Relaxed point defects in Y2Si2O7 (P-1)

Each is one defect in a periodic cell, named by the atoms that it adds and removes. Nearby atoms may have rearranged, and its site needn't be the most stable one. Unless it was free, the lattice is the bulk crystal's, which may come from another functional.

One interstitial Zn atom (O56Si16Y16Zn), loosely relaxed in r2SCAN:
89
Lattice="-6.3989 -6.6304 -0.0028 -6.8168 6.6374 0.0143 0.2058 0.9297 -11.9933" pbc="T T T"
O -4.871 1.434 -11.973
O -11.333 1.559 -11.953
Zn -9.119 4.735 -11.683
O -6.344 -1.367 -11.023
O -8.501 2.871 -10.866
O -6.541 5.279 -10.943
O -1.897 2.842 -10.799
Y -6.041 -3.727 -10.67
Y -10.878 -0.293 -10.669
Si -7.427 -0.19 -10.618
Y -4.27 -0.247 -10.571
Si -0.825 -0.114 -10.636
Y -6.113 2.997 -10.598
O -4.198 4.109 -10.459
O -3.983 -2.631 -10.438
O -8.701 -0.694 -9.784
O -6.52 0.863 -9.765
Si -9.746 2.931 -9.81
Si -3.155 3.05 -9.836
O -12.943 0.811 -9.708
O -2.069 -0.252 -9.578
O -4.087 1.763 -9.452
O -10.441 1.561 -9.364
O -5.837 -3.228 -8.284
O -9.015 -3.114 -8.273
O -4.547 -0.775 -8.274
O -9.198 3.534 -8.31
O -11.119 -0.825 -8.157
O -6.113 3.43 -8.236
Y -12.317 1.202 -7.659
Y -5.731 1.237 -7.686
Y -8.888 -0.796 -7.625
Si -5.452 -1.893 -7.477
Y -2.267 -0.82 -7.546
O -7.983 1.244 -7.451
O -1.331 1.255 -7.385
Si -5.674 4.718 -7.379
Si -9.013 2.412 -7.103
Si -2.415 2.378 -7.089
O -6.696 -1.002 -6.9
O -6.901 5.649 -6.826
O -3.77 1.596 -6.663
O -10.369 1.685 -6.612
O -4.455 -2.304 -6.208
O -4.759 4.204 -6.089
O -8.445 3.321 -5.862
O -8.345 -3.402 -5.77
O -9.192 -0.809 -5.391
O -2.595 -0.664 -5.316
O -6.087 -4.721 -5.084
O -6.28 1.897 -5.129
Si -10.557 -1.501 -4.872
Si -3.956 -1.436 -4.915
O -11.569 -0.308 -4.56
Si -7.518 2.812 -4.577
Si -7.337 -3.835 -4.523
O -5.007 -0.307 -4.523
Y -7.26 -0.314 -4.357
Y -10.724 1.767 -4.404
Y -4.093 1.77 -4.424
Y -0.609 -0.306 -4.327
O -3.74 -2.587 -3.765
O -8.456 1.678 -3.832
O -6.919 -2.5 -3.732
O -1.834 1.694 -3.69
O -4.01 4.011 -3.654
O -7.116 4.117 -3.724
O -9.052 -0.786 -2.573
O -2.343 -0.807 -2.432
O -10.871 1.547 -2.27
O -4.312 1.536 -2.257
O -6.642 6.679 -2.274
Si -3.274 -2.118 -2.197
O -6.581 0.087 -2.243
Si -9.896 -2.102 -2.102
O -9.042 3.351 -1.702
O -8.831 -3.15 -1.491
Y -6.83 -2.091 -1.398
Si -12.138 1.081 -1.396
Y -8.732 1.11 -1.427
Si -5.591 1.079 -1.399
Y -7.043 4.612 -1.372
O -4.593 -1.976 -1.305
Y -2.157 1.245 -1.312
O -11.162 -1.877 -1.135
O -6.409 -4.362 -1.036
O -6.647 2.275 -0.959
O -8.126 -0.56 -0.054
O -1.02 -0.138 -0.001

One interstitial Zn atom (O56Si16Y16Zn, charge -2), loosely relaxed in r2SCAN:
89
Lattice="-6.3989 -6.6304 -0.0028 -6.8168 6.6374 0.0143 0.2058 0.9297 -11.9933" pbc="T T T"
O -11.685 1.37 -11.906
O -8.972 2.201 -11.421
O -6.569 5.291 -11.033
O -6.275 -1.383 -10.926
O -8.159 -3.757 -10.821
Y -4.187 -0.344 -10.685
Si -7.363 -0.172 -10.653
Y -5.932 2.965 -10.67
Y -5.882 -3.604 -10.565
O -3.888 -2.586 -10.57
Y -10.858 -0.216 -10.622
Si -0.802 -0.127 -10.601
O -4.082 4.144 -10.58
Si -9.576 2.92 -10.122
Si -3.049 3.099 -9.886
O -6.229 -5.763 -9.763
O -8.685 -0.547 -9.814
O -2.13 -0.523 -9.774
O -6.449 0.906 -9.833
O -3.903 1.745 -9.565
O -10.518 1.74 -9.356
Zn -7.873 4.007 -8.914
O -5.917 -3.106 -8.279
O -9.057 -2.935 -8.32
O -11.295 -0.707 -8.252
O -5.716 3.342 -8.333
O -4.579 -0.686 -8.164
Y -9.066 -0.478 -7.657
Y -5.747 1.294 -7.684
O -9.678 3.851 -7.731
Y -12.349 1.324 -7.633
O -1.38 1.449 -7.62
Y -2.251 -0.603 -7.537
O -8.048 1.546 -7.506
Si -6.018 4.843 -7.531
Si -5.542 -1.799 -7.423
Si -2.422 2.555 -7.155
O -6.817 -0.851 -6.947
Si -9.184 2.558 -6.948
O -3.733 1.727 -6.656
O -10.379 1.522 -6.52
O -6.867 6.057 -6.546
O -5.027 4.348 -6.158
O -4.809 -2.342 -6.032
O -8.209 -3.319 -5.844
O -8.608 3.231 -5.566
O -9.295 -0.837 -5.455
O -2.708 -0.759 -5.334
O -6.052 -4.749 -5.063
O -6.305 1.864 -5.121
Si -10.683 -1.525 -4.938
Si -4.06 -1.509 -4.847
Si -7.309 -3.847 -4.567
O -5.057 -0.32 -4.466
Si -7.508 2.748 -4.466
Y -7.326 -0.402 -4.371
Y -4.09 1.677 -4.436
Y -0.645 -0.351 -4.338
O -11.564 -0.346 -4.312
Y -10.714 1.694 -4.304
O -1.856 1.675 -3.8
O -3.988 3.942 -3.769
O -3.839 -2.636 -3.651
O -6.905 -2.545 -3.714
O -8.412 1.596 -3.708
O -7.069 4.063 -3.651
O -9.006 -0.838 -2.656
O -2.46 -0.769 -2.543
O -6.51 0.028 -2.28
O -4.272 1.538 -2.277
Si -9.871 -2.148 -2.211
O -10.904 1.489 -2.153
O -6.82 6.719 -2.212
Si -3.252 -2.124 -2.111
O -8.813 -3.2 -1.588
O -8.981 3.449 -1.569
Y -6.781 -2.154 -1.417
Si -12.222 1.047 -1.354
Si -5.546 1.033 -1.446
Y -8.677 1.098 -1.435
Y -7.03 4.547 -1.363
O -11.142 -1.888 -1.263
Y -2.147 1.202 -1.332
O -4.51 -1.937 -1.128
O -6.43 -4.358 -0.98
O -6.582 2.237 -0.991
O -7.929 -0.738 -0.183
O -1.537 -0.556 -0.051
O -4.994 0.494 -0.029

One interstitial Zn atom (O56Si16Y16Zn, charge -4), loosely relaxed in r2SCAN:
89
Lattice="-6.3989 -6.6304 -0.0028 -6.8168 6.6374 0.0143 0.2058 0.9297 -11.9933" pbc="T T T"
O -11.486 1.487 -11.867
O -4.95 1.504 -11.947
O -8.457 2.742 -11.15
O -6.379 -1.318 -11.01
O -6.605 5.324 -10.982
O -8.249 -3.755 -10.761
Y -5.961 -3.554 -10.581
Y -4.291 -0.27 -10.642
Y -10.842 -0.245 -10.621
Si -7.474 -0.147 -10.624
Si -0.792 -0.053 -10.598
Y -6.17 3.072 -10.629
O -3.898 -2.551 -10.51
O -4.185 4.137 -10.53
Si -9.557 3.063 -10.004
O -6.554 0.954 -9.871
O -6.172 -5.73 -9.764
O -2.141 -0.391 -9.805
Si -3.149 3.097 -9.836
O -8.728 -0.597 -9.736
O -4.031 1.758 -9.516
O -10.329 1.745 -9.404
O -8.558 3.77 -8.816
O -6.3 -3.107 -8.473
O -4.673 -0.734 -8.398
O -11.196 -0.717 -8.308
O -5.974 3.502 -8.325
O -9.2 -3.043 -8.23
Y -5.763 1.209 -7.81
Y -5.635 -5.307 -7.619
Y -2.56 -0.644 -7.643
Y -9.115 -0.223 -7.554
O -1.48 1.34 -7.52
O -7.992 1.579 -7.524
Si -5.701 4.825 -7.452
Si -5.8 -2.028 -7.315
Si -8.578 3.062 -7.261
O -6.808 -0.642 -7.149
Si -2.593 2.41 -7.109
O -6.925 5.813 -6.977
O -3.854 1.424 -6.759
Zn -3.851 -3.144 -6.596
O -10.582 1.353 -6.5
O -4.808 4.329 -6.146
O -7.547 3.484 -6.009
O -6.652 -2.557 -5.84
O -8.727 -3.708 -5.587
O -9.149 -0.899 -5.394
O -2.547 -0.728 -5.253
O -6.107 -4.9 -5.12
Si -10.523 -1.568 -4.851
Si -3.785 -1.801 -4.796
O -6.038 1.744 -4.812
Si -7.234 -3.73 -4.706
O -4.892 -0.619 -4.55
Y -7.094 -0.563 -4.495
Si -7.246 2.801 -4.544
O -11.507 -0.4 -4.376
Y -3.838 1.41 -4.428
Y -10.655 1.699 -4.356
Y -0.549 -0.297 -4.321
O -8.426 1.811 -3.952
O -1.67 1.658 -3.656
O -3.953 3.945 -3.641
O -7.003 4.098 -3.594
O -6.983 -2.629 -3.491
O -3.764 -2.678 -3.366
O -9.029 -0.76 -2.569
O -2.36 -0.77 -2.442
O -6.513 0.06 -2.264
O -13.062 0.104 -2.19
O -4.198 1.448 -2.241
Si -9.861 -2.09 -2.118
O -10.796 1.526 -2.125
Si -3.209 -2.071 -1.928
O -8.827 -3.133 -1.432
Y -6.828 -2.06 -1.375
Si -5.534 1.075 -1.436
Y -8.649 1.216 -1.391
Y -2.039 1.277 -1.395
Y -6.995 4.605 -1.37
Si -12.114 1.099 -1.324
O -8.949 3.517 -1.332
O -11.125 -1.846 -1.141
O -6.558 2.321 -1.076
O -6.347 -4.313 -0.967
O -4.475 -1.816 -0.966
O -8.181 -0.618 -0.094
O -1.379 -0.413 -0.056

One interstitial Zn atom (O56Si16Y16Zn, charge -3, atomic moments summing to 0.6 μB), loosely relaxed in r2SCAN:
89
Lattice="-6.3989 -6.6304 -0.0028 -6.8168 6.6374 0.0143 0.2058 0.9297 -11.9933" pbc="T T T"
O -11.494 1.436 -11.978
O -8.531 2.551 -11.296
O -6.559 5.284 -11.082
O -6.289 -1.382 -10.966
O -8.147 -3.763 -10.851
Y -4.191 -0.315 -10.663
Y -6.052 2.978 -10.685
Y -5.805 -3.618 -10.585
O -3.809 -2.575 -10.556
Y -10.861 -0.276 -10.635
Si -7.389 -0.192 -10.638
Si -0.784 -0.143 -10.634
O -4.109 4.098 -10.601
Si -9.472 2.975 -10.04
Si -3.057 3.059 -9.925
O -6.175 -5.78 -9.83
O -8.698 -0.599 -9.802
O -2.11 -0.496 -9.81
O -6.471 0.884 -9.826
O -3.885 1.703 -9.594
O -10.449 1.716 -9.501
Zn -7.787 3.781 -8.593
O -5.91 -3.204 -8.316
O -9.054 -3.012 -8.347
O -11.279 -0.779 -8.279
O -5.736 3.281 -8.32
O -4.526 -0.674 -8.23
Y -12.356 1.248 -7.678
Y -5.797 1.157 -7.668
O -3.459 -2.737 -7.591
Y -2.244 -0.745 -7.587
Y -8.959 -0.607 -7.616
O -1.411 1.354 -7.591
Si -5.266 -1.972 -7.455
Si -5.956 4.796 -7.479
O -8.076 1.376 -7.366
Si -2.46 2.474 -7.178
O -6.684 -0.966 -7.058
Si -9.249 2.621 -7.121
O -3.795 1.698 -6.67
O -10.425 1.487 -6.638
O -6.816 6.021 -6.557
O -4.934 4.34 -6.133
O -8.295 -3.37 -5.849
O -4.955 -2.337 -5.826
O -8.832 3.13 -5.539
O -9.225 -0.844 -5.403
O -2.698 -0.795 -5.356
O -6.103 -4.745 -5.07
O -6.36 1.918 -5.137
Si -10.643 -1.465 -4.912
Si -4.071 -1.45 -4.795
Si -7.349 -3.828 -4.575
Y -4.13 1.814 -4.463
Si -7.604 2.769 -4.512
Y -7.291 -0.351 -4.353
O -11.533 -0.263 -4.369
Y -0.636 -0.298 -4.376
O -5.016 -0.209 -4.433
Y -10.698 1.847 -4.44
O -1.883 1.696 -3.781
O -6.968 -2.525 -3.71
O -8.406 1.613 -3.655
O -4.015 4.012 -3.715
O -7.154 4.111 -3.732
O -3.867 -2.561 -3.579
O -9.008 -0.804 -2.595
O -2.457 -0.734 -2.504
O -6.51 0.018 -2.257
O -10.894 1.556 -2.251
O -4.27 1.555 -2.287
Si -9.87 -2.11 -2.162
O -6.771 6.72 -2.238
Si -3.263 -2.076 -2.065
O -8.818 -3.177 -1.556
Si -5.549 1.059 -1.458
O -8.997 3.487 -1.538
Y -6.809 -2.118 -1.396
Si -12.172 1.076 -1.412
Y -8.728 1.158 -1.398
Y -7.038 4.562 -1.407
Y -2.133 1.224 -1.334
O -11.145 -1.881 -1.215
O -4.516 -1.902 -1.073
O -6.585 2.276 -1.07
O -6.403 -4.354 -1.004
O -8.04 -0.715 -0.139
O -1.473 -0.534 -0.085
O -5.05 0.521 -0.024

One interstitial Zn atom (O56Si16Y16Zn, charge -1, atomic moments summing to 0.7 μB), loosely relaxed in r2SCAN:
89
Lattice="-6.3989 -6.6304 -0.0028 -6.8168 6.6374 0.0143 0.2058 0.9297 -11.9933" pbc="T T T"
O -12.1 1.296 -11.929
O -9.629 1.647 -11.621
O -6.523 5.363 -11.083
O -8.22 -3.77 -10.879
O -6.293 -1.353 -10.898
O -4.028 -2.68 -10.827
Y -4.138 -0.385 -10.809
Y -10.806 -0.177 -10.803
Y -6.03 -3.624 -10.567
Si -0.842 -0.165 -10.619
Si -7.29 -0.079 -10.605
Y -5.842 3.025 -10.625
O -4.044 4.199 -10.453
Si -9.888 2.686 -10.405
Si -3.03 3.086 -9.855
O -2.115 -0.773 -9.782
O -8.644 -0.448 -9.813
O -6.365 0.959 -9.76
O -0.058 0.867 -9.672
O -3.88 1.744 -9.498
Zn -8.193 3.811 -9.457
O -10.829 1.733 -9.411
O -8.948 -2.998 -8.302
O -5.921 -3.136 -8.248
O -11.145 -0.734 -8.187
O -4.552 -0.742 -8.199
O -5.878 3.418 -8.158
O -9.362 3.85 -7.824
Y -12.315 1.287 -7.691
Y -5.727 1.267 -7.665
Y -8.933 -0.568 -7.637
Y -2.349 -0.6 -7.57
O -8.011 1.467 -7.49
Si -5.5 -1.834 -7.413
O -1.324 1.361 -7.408
Si -5.64 4.79 -7.363
Si -2.379 2.512 -7.099
Si -9.103 2.532 -6.966
O -6.742 -0.866 -6.909
O -6.895 5.67 -6.773
O -3.714 1.68 -6.671
O -10.385 1.596 -6.581
O -4.685 -2.346 -6.059
O -4.687 4.313 -6.079
O -8.255 -3.291 -5.795
O -8.642 3.173 -5.532
O -2.61 -0.813 -5.365
O -9.181 -0.682 -5.357
O -6.073 -4.75 -5.061
O -6.302 1.909 -5.099
Si -3.988 -1.486 -4.85
Si -10.519 -1.43 -4.837
Si -7.31 -3.827 -4.535
O -4.96 -0.259 -4.53
O -11.568 -0.302 -4.428
Y -0.649 -0.327 -4.36
Y -4.097 1.815 -4.434
Si -7.517 2.768 -4.429
Y -7.216 -0.334 -4.329
Y -10.694 1.761 -4.328
O -1.877 1.711 -3.777
O -6.891 -2.511 -3.711
O -3.931 4.048 -3.664
O -3.837 -2.615 -3.642
O -8.386 1.624 -3.632
O -7.072 4.102 -3.649
O -2.496 -0.747 -2.557
O -8.945 -0.8 -2.521
O -6.427 0.067 -2.288
O -0.06 0.083 -2.294
O -4.3 1.667 -2.297
O -10.962 1.455 -2.162
Si -9.853 -2.087 -2.1
Si -3.271 -2.098 -2.099
O -9.013 3.47 -1.518
Si -5.501 -5.573 -1.4
O -8.832 -3.141 -1.446
Y -6.808 -2.094 -1.401
Si -5.519 1.09 -1.422
Y -8.686 1.151 -1.388
Y -7.057 4.607 -1.354
Y -2.225 1.221 -1.303
O -11.142 -1.816 -1.18
O -6.495 -4.307 -1.067
O -4.539 -1.903 -1.131
O -6.591 2.252 -0.924
O -7.67 -0.466 -0.11
O -1.748 -0.628 -0.011
O -4.832 0.577 -0.049

One interstitial Zn atom (O56Si16Y16Zn, charge +1, atomic moments summing to 0.7 μB), loosely relaxed in r2SCAN:
89
Lattice="-6.3989 -6.6304 -0.0028 -6.8168 6.6374 0.0143 0.2058 0.9297 -11.9933" pbc="T T T"
O -4.89 1.434 -11.945
O -11.435 1.508 -11.897
Zn -9.273 4.619 -11.685
O -6.34 -1.343 -11.018
O -6.57 5.272 -10.983
O -1.868 2.793 -10.819
O -8.505 2.908 -10.829
Y -10.821 -0.311 -10.659
Y -6.027 -3.642 -10.624
Si -7.423 -0.165 -10.607
Si -0.739 -0.093 -10.592
Y -6.11 2.994 -10.586
Y -4.311 -0.216 -10.544
O -4.18 4.085 -10.485
O -3.979 -2.631 -10.398
Si -3.128 3.035 -9.856
O -8.691 -0.682 -9.773
Si -9.741 2.926 -9.752
O -6.146 -5.768 -9.731
O -2.043 -0.5 -9.723
O -6.501 0.87 -9.746
O -4.027 1.737 -9.431
O -10.451 1.557 -9.347
O -5.841 -3.207 -8.283
O -9.004 -3.097 -8.303
O -9.208 3.526 -8.265
O -11.127 -0.809 -8.2
O -4.528 -0.768 -8.243
O -6.105 3.438 -8.245
Y -8.884 -0.81 -7.601
Y -2.25 -0.815 -7.575
Y -12.312 1.225 -7.625
Y -5.727 1.251 -7.643
Si -5.45 -1.885 -7.452
O -1.363 1.246 -7.489
O -7.982 1.239 -7.444
Si -5.667 4.735 -7.398
Si -9.005 2.4 -7.063
Si -2.404 2.395 -7.115
O -6.685 -0.978 -6.882
O -6.89 5.673 -6.842
O -3.756 1.645 -6.632
O -10.362 1.672 -6.574
O -4.481 -2.343 -6.189
O -4.741 4.237 -6.115
O -8.248 -3.368 -5.842
O -8.42 3.308 -5.835
O -9.202 -0.779 -5.368
O -2.591 -0.703 -5.36
O -6.071 -4.763 -5.116
O -6.266 1.877 -5.113
Si -10.555 -1.511 -4.864
Si -3.94 -1.478 -4.915
Si -7.305 -3.839 -4.562
Si -7.497 2.799 -4.555
O -11.581 -0.345 -4.495
O -4.98 -0.343 -4.5
Y -7.24 -0.34 -4.358
Y -10.717 1.709 -4.366
Y -4.077 1.718 -4.393
Y -0.629 -0.315 -4.318
O -3.706 -2.632 -3.76
O -8.44 1.682 -3.787
O -6.878 -2.525 -3.738
O -1.829 1.7 -3.741
O -3.974 3.989 -3.664
O -7.09 4.104 -3.702
O -8.995 -0.804 -2.578
O -2.372 -0.77 -2.531
Si -3.258 -2.088 -2.22
O -13.071 0.082 -2.242
O -6.551 0.09 -2.239
O -10.841 1.542 -2.191
O -4.28 1.541 -2.219
Si -9.851 -2.117 -2.117
O -9.002 3.437 -1.608
O -8.794 -3.161 -1.493
Y -8.671 1.108 -1.456
Y -6.814 -2.087 -1.406
Si -12.139 1.085 -1.354
Si -5.569 1.078 -1.382
Y -6.945 4.592 -1.404
O -4.562 -1.965 -1.3
Y -2.128 1.231 -1.333
O -11.111 -1.866 -1.146
O -6.403 -4.358 -0.981
O -6.63 2.279 -0.958
O -1.257 -0.403 -0.052
O -8.127 -0.53 -0.039

One interstitial Ni atom (NiO56Si16Y16, charge +2), loosely relaxed in r2SCAN:
89
Lattice="-6.3989 -6.6304 -0.0028 -6.8168 6.6374 0.0143 0.2058 0.9297 -11.9933" pbc="T T T"
Ni -9.783 4.249 -11.964
O -4.829 1.433 -11.948
O -11.515 1.49 -11.888
O -6.347 -1.323 -11.007
O -8.644 3.057 -10.974
O -6.561 5.268 -10.993
O -1.875 2.779 -10.818
Y -6.065 -3.648 -10.602
Y -10.836 -0.294 -10.646
Si -0.797 -0.151 -10.609
Si -7.424 -0.141 -10.588
Y -6.105 3.034 -10.589
Y -4.311 -0.167 -10.507
O -4.176 4.093 -10.489
O -4 -2.544 -10.45
O -6.227 -5.788 -9.753
O -8.699 -0.638 -9.755
O -2.114 -0.589 -9.784
O -6.488 0.905 -9.751
Si -9.764 3.011 -9.759
Si -3.125 3.051 -9.843
O -10.5 1.647 -9.396
O -4.021 1.756 -9.403
O -5.825 -3.178 -8.295
O -9.005 -3.06 -8.296
O -6.111 3.468 -8.253
O -9.212 3.56 -8.276
O -11.14 -0.773 -8.215
O -4.533 -0.753 -8.211
Y -8.899 -0.772 -7.58
Y -2.26 -0.735 -7.585
Y -12.327 1.24 -7.642
Y -5.729 1.285 -7.62
O -7.983 1.276 -7.479
O -1.363 1.293 -7.513
Si -5.46 -1.871 -7.423
Si -5.673 4.767 -7.405
Si -9.013 2.42 -7.07
Si -2.403 2.434 -7.105
O -6.699 -0.962 -6.86
O -6.899 5.698 -6.842
O -10.366 1.666 -6.603
O -3.738 1.65 -6.622
O -4.526 -2.365 -6.141
O -4.738 4.267 -6.124
O -8.238 -3.344 -5.827
O -8.459 3.286 -5.803
O -2.591 -0.756 -5.36
O -9.215 -0.738 -5.344
O -6.069 -4.768 -5.118
O -6.271 1.895 -5.109
Si -10.56 -1.499 -4.857
Si -3.953 -1.486 -4.889
Si -7.295 -3.839 -4.552
O -11.592 -0.347 -4.461
O -4.975 -0.33 -4.493
Si -7.507 2.797 -4.534
Y -10.71 1.692 -4.378
Y -4.073 1.728 -4.387
Y -7.231 -0.356 -4.339
Y -0.634 -0.313 -4.32
O -3.766 -2.618 -3.671
O -6.856 -2.538 -3.709
O -8.429 1.678 -3.744
O -1.827 1.699 -3.743
O -3.967 4 -3.66
O -7.135 4.106 -3.667
O -8.945 -0.823 -2.556
O -2.457 -0.717 -2.557
Si -3.199 -2.077 -2.192
O -6.47 0.019 -2.212
O -10.851 1.527 -2.182
O -4.269 1.574 -2.215
O -6.725 6.712 -2.213
Si -9.84 -2.117 -2.115
O -8.79 -3.162 -1.472
Y -8.653 1.098 -1.457
O -8.963 3.474 -1.507
Y -6.861 -2.104 -1.376
Si -12.165 1.082 -1.355
Si -5.54 1.072 -1.378
Y -6.9 4.577 -1.363
Y -2.134 1.226 -1.319
O -11.087 -1.847 -1.136
O -6.407 -4.34 -0.974
O -4.313 -2.123 -0.971
O -6.619 2.25 -0.956
O -1.437 -0.55 -0.076
O -8.122 -0.498 -0.019

One interstitial Ni atom (NiO56Si16Y16, charge +4), loosely relaxed in r2SCAN:
89
Lattice="-6.3989 -6.6304 -0.0028 -6.8168 6.6374 0.0143 0.2058 0.9297 -11.9933" pbc="T T T"
O -11.566 1.546 -11.93
O -4.772 1.574 -11.942
O -1.389 0.803 -11.829
O -8.565 0.298 -11.621
O -6.446 -1.388 -11.357
Si -8.076 -1.383 -11.244
O -6.695 5.373 -11.12
Y -5.985 -3.653 -10.675
O -8.236 -3.09 -10.723
Y -11.064 -0.227 -10.71
Y -4.371 -0.24 -10.697
O -4.022 -2.602 -10.571
Si -0.889 -0.076 -10.58
O -8.324 2.791 -10.647
Y -6.055 3.089 -10.624
O -4.201 4.241 -10.436
Ni -8.283 0.992 -9.912
O -6.451 0.984 -9.864
Si -9.728 3.147 -9.869
O -2.151 -0.67 -9.784
Si -3.174 3.186 -9.787
O -6.204 -5.782 -9.721
O -8.501 -0.814 -9.664
O -10.159 1.554 -9.615
O -3.863 1.756 -9.55
O -5.845 -3.225 -8.294
O -4.618 -0.768 -8.29
O -9.392 3.614 -8.296
O -9.12 -3.044 -8.226
O -6.05 3.447 -8.197
O -11.171 -0.765 -8.123
O -8.133 1.299 -7.931
Y -5.786 1.226 -7.696
Y -2.381 -0.756 -7.589
O -1.452 1.271 -7.562
Y -12.452 1.2 -7.532
Si -5.512 -1.881 -7.45
Y -8.973 -0.882 -7.447
Si -5.686 4.749 -7.315
Si -9.119 2.408 -7.207
Si -2.505 2.376 -7.116
O -6.75 -0.945 -6.882
O -6.945 5.662 -6.776
O -10.386 1.581 -6.667
O -3.825 1.562 -6.666
O -4.573 -2.318 -6.139
O -4.719 4.264 -6.007
O -8.47 3.161 -5.926
O -8.373 -3.399 -5.828
O -2.604 -0.798 -5.35
O -9.192 -0.736 -5.257
O -6.126 -4.778 -5.192
O -6.349 1.796 -5.216
Si -3.984 -1.472 -4.854
Si -10.541 -1.479 -4.731
Si -7.357 -3.872 -4.609
Si -7.537 2.757 -4.621
Y -0.641 -0.377 -4.366
O -11.579 -0.313 -4.415
O -4.974 -0.301 -4.406
Y -10.71 1.74 -4.404
Y -4.162 1.825 -4.441
Y -7.235 -0.293 -4.284
O -6.93 -2.549 -3.791
O -7.073 4.057 -3.8
O -8.451 1.702 -3.745
O -1.869 1.694 -3.746
O -3.803 -2.612 -3.641
O -3.883 4.047 -3.493
O -2.28 -0.848 -2.515
O -9.02 -0.69 -2.434
O -4.282 1.594 -2.262
O -10.904 1.568 -2.228
O -6.743 6.643 -2.229
Si -3.19 -2.128 -2.115
O -6.544 0.033 -2.112
Si -9.868 -1.963 -1.937
Y -6.45 -2.217 -1.632
Y -2.146 1.141 -1.489
O -8.998 3.436 -1.458
Y -7.026 4.508 -1.472
Si -12.2 1.057 -1.428
Si -5.541 1.104 -1.378
Y -8.736 1.244 -1.377
O -6.493 -4.393 -1.119
O -11.194 -1.835 -1.056
O -4.402 -1.821 -1.101
O -6.631 2.279 -0.972
O -8.765 -2.802 -0.93

One interstitial Ni atom (NiO56Si16Y16), loosely relaxed in r2SCAN:
89
Lattice="-6.3989 -6.6304 -0.0028 -6.8168 6.6374 0.0143 0.2058 0.9297 -11.9933" pbc="T T T"
O -4.852 1.483 -11.972
O -11.549 1.473 -11.893
Ni -8.793 3.86 -11.805
O -6.364 -1.331 -11.06
O -6.485 5.345 -10.989
O -8.246 -3.805 -10.863
Y -10.814 -0.28 -10.674
Y -4.245 -0.28 -10.679
Y -6.17 3.031 -10.671
Y -5.996 -3.619 -10.612
Si -7.392 -0.111 -10.633
Si -0.797 -0.144 -10.608
O -4.177 4.08 -10.488
O -4.02 -2.556 -10.37
O -8.382 2.883 -10.3
Si -3.114 3.025 -9.889
O -2.084 -0.653 -9.783
O -8.68 -0.584 -9.794
O -6.392 0.851 -9.782
O -6.286 -5.742 -9.746
Si -9.833 3.042 -9.629
O -3.9 1.666 -9.451
O -10.621 1.663 -9.333
O -5.899 -3.176 -8.25
O -9.014 -3.05 -8.327
O -6.063 3.447 -8.278
O -11.136 -0.78 -8.219
O -4.549 -0.765 -8.198
O -9.432 3.62 -8.089
Y -12.331 1.244 -7.662
Y -5.726 1.273 -7.703
Y -8.909 -0.727 -7.625
Y -2.301 -0.711 -7.611
O -8 1.326 -7.499
O -1.368 1.299 -7.507
Si -5.485 -1.867 -7.412
Si -5.68 4.754 -7.429
Si -2.419 2.442 -7.146
Si -9.053 2.43 -7.023
O -6.723 -0.934 -6.87
O -6.918 5.686 -6.897
O -3.755 1.654 -6.668
O -10.365 1.604 -6.551
O -4.591 -2.371 -6.104
O -4.781 4.266 -6.118
O -8.281 -3.353 -5.844
O -8.463 3.307 -5.787
O -9.212 -0.791 -5.389
O -2.607 -0.755 -5.381
O -6.099 -4.768 -5.151
O -6.272 1.898 -5.118
Si -10.576 -1.488 -4.871
Si -3.97 -1.472 -4.885
Si -7.317 -3.834 -4.585
O -11.594 -0.319 -4.484
O -4.984 -0.297 -4.53
Si -7.503 2.802 -4.548
Y -7.243 -0.347 -4.379
Y -10.767 1.774 -4.369
Y -4.078 1.751 -4.428
Y -0.66 -0.329 -4.303
O -6.864 -2.532 -3.759
O -8.455 1.674 -3.816
O -1.832 1.705 -3.765
O -3.788 -2.595 -3.682
O -3.997 4.001 -3.675
O -7.105 4.11 -3.7
O -8.944 -0.847 -2.604
O -2.432 -0.718 -2.583
O -6.483 0.059 -2.279
O -4.208 1.511 -2.27
Si -3.28 -2.027 -2.151
O -10.874 1.494 -2.22
O -6.747 6.711 -2.209
Si -9.849 -2.115 -2.129
Y -8.638 1.156 -1.569
O -9.024 3.517 -1.587
O -8.8 -3.166 -1.499
Y -6.832 -2.069 -1.411
Si -12.168 1.077 -1.361
Si -5.506 1.068 -1.44
Y -6.984 4.549 -1.369
Y -2.114 1.226 -1.333
O -4.524 -1.859 -1.154
O -11.095 -1.831 -1.155
O -6.524 2.31 -1.115
O -6.399 -4.334 -1.002
O -1.502 -0.556 -0.059
O -8.077 -0.437 -0.056
